Crystal record: CdHgZn2P2BrCl (Cm)

CdHgZn2P2BrCl was modelled from HgZnPBr (Pmm2; itself a randomly generated crystal) by making a 1 + 1 superlattice of Hg and Cd (010) planes (on the ordered crystal's own axes), then replacing 50% of the Br by Cl in an ordered pattern.

The geometry is from PBEsol (GPAW, 550 eV cutoff) under symmetry constraints. Single-point runs followed with the hybrid HSE03 (VASP). Values from the machine-learned potential PET-OMAD-S follow a separate relaxation.

Computing times, on virtual CPUs of a shared Intel Xeon server
Method | k-points | One run
PBEsol (GPAW) | 4×4×4 | 5.9 min on 8 CPUs
r2SCAN (VASP) | 4×4×4 | not given
HSE03 (VASP) | 2×2×2 | not given
PET-OMAD-S | n/a | under 1 s on 1 CPU
One run is the wall time to compute the 16-atom cell from scratch, at fixed geometry with those k-points, plus any analysis of its bands, orbitals and charges, which differs between methods.

Spin-orbit coupling is left out of the properties listed below, though the crystal holds Hg. The formation energy's elemental references include the Br2 molecule and orthorhombic P.

The crystal is monoclinic (Cm). Its primitive cell in POSCAR format:
CdHgZn2P2BrCl
1.0
-5.6625 -4.0774 -0.0123
5.6625 -4.0774 0.0123
0.0181 4.0774 8.6963
P Zn Cl Br Cd Hg
4 4 2 2 2 2
Direct
0.7689 0.4692 0.2389
0.2697 0.9701 0.2389
0.0334 0.7326 0.762
0.5294 0.2286 0.762
0.9321 0.8169 0.2489
0.4439 0.3267 0.2705
0.1758 0.0628 0.7386
0.6792 0.5544 0.7336
0.6759 0.8256 0.0016
0.438 0.5645 0.5025
0.1766 0.3261 0.0027
0.9226 0.073 0.4956
0.277 0.7407 0.0015
0.7609 0.2245 0.0015
0.9776 0.5338 0.5005
0.4667 0.0229 0.5005

Method | Band gap (eV) | Formation energy (eV/atom) | Volume per atom (Å³) | Bulk modulus (GPa)
PBEsol | 1.23 | −0.399 | 25.10 | n/a
HSE03 | 2.01 | n/a | n/a | n/a
PET-OMAD-S | n/a | −0.396 | 25.14 | 35

In PBEsol the gap is indirect.

At 0 K, PET-OMAD-S finds no imaginary vibration in a supercell of 64 atoms.